MgCuAgI4 (Aem2)

This crystal was derived from BeCu2I4 (I-42m; itself a constructed crystal) by replacing Be by Mg, then replacing 50% of the Cu by Ag in an ordered pattern, then rearranging the Ag and Cu atoms into a pattern of space group Aem2.

The geometry is from HSE06 (VASP, 500 eV cutoff) under symmetry constraints. Values from r2SCAN (VASP) and the machine-learned potential PET-OMat-S follow a separate relaxation.

Computing times, on virtual CPUs of a shared Intel Xeon server
Method | k-points | One run
HSE06 (VASP) | 2×2×2 | 5 min on 12 CPUs
r2SCAN (VASP) | 4×4×3 | 3.9 min on 16 CPUs
DD-r2SCANH (VASP) | 2×2×2 | 2 min on 16 CPUs
PET-OMat-S | n/a | under 1 s on 1 CPU
One run is the wall time to compute the 14-atom cell from scratch, at fixed geometry with those k-points, plus any analysis of its bands, orbitals and charges, which differs between methods. One run of DD-r2SCANH (VASP) leaves out the run for its permittivity. Semilocal runs correct the energies, forces and stresses of HSE06 (VASP) for a coarse k-mesh, and a single run's time leaves them out.

Spin-orbit coupling is left out of the properties listed below, though the crystal holds I. The formation energy's elemental references include the I2 molecule. The HSE06 k-mesh is coarse, which can put its gap about 0.05 eV off.

data_MgCuAgI4
_symmetry_space_group_name_H-M 'Aem2'
_symmetry_Int_Tables_number 39
_cell_length_a 9.092
_cell_length_b 8.975
_cell_length_c 12.466
_cell_angle_alpha 90
_cell_angle_beta 90
_cell_angle_gamma 90
loop_
_atom_site_label
_atom_site_fract_x
_atom_site_fract_y
_atom_site_fract_z
Mg1 0.7395 0.25 0.2495
Ag1 0 0 0.4978
Cu1 0.5 0 0.4992
I1 0.2643 0.0023 0.3741
I2 0.0005 0.25 0.1403
I3 0.4995 0.25 0.115

Band gap (eV): HSE06 gives 3.26, r2SCAN gives 2.32
Formation energy (eV/atom): HSE06 gives −0.790, r2SCAN gives −0.783, PET-OMat-S gives −0.667
Volume per atom (Å³): HSE06 gives 36.33, r2SCAN gives 35.08, PET-OMat-S gives 36.27
Bulk modulus (GPa): PET-OMat-S gives 14

In HSE06 the gap is direct in this ordered cell; the valence edge is mainly I p and Cu d; the conduction edge is mainly I s and Ag s. Local-orbital PBEsol in the program GPAW disagrees on the band gap, giving 1.47 eV.

At 0 K, PET-OMat-S finds no imaginary vibration in a supercell of 56 atoms.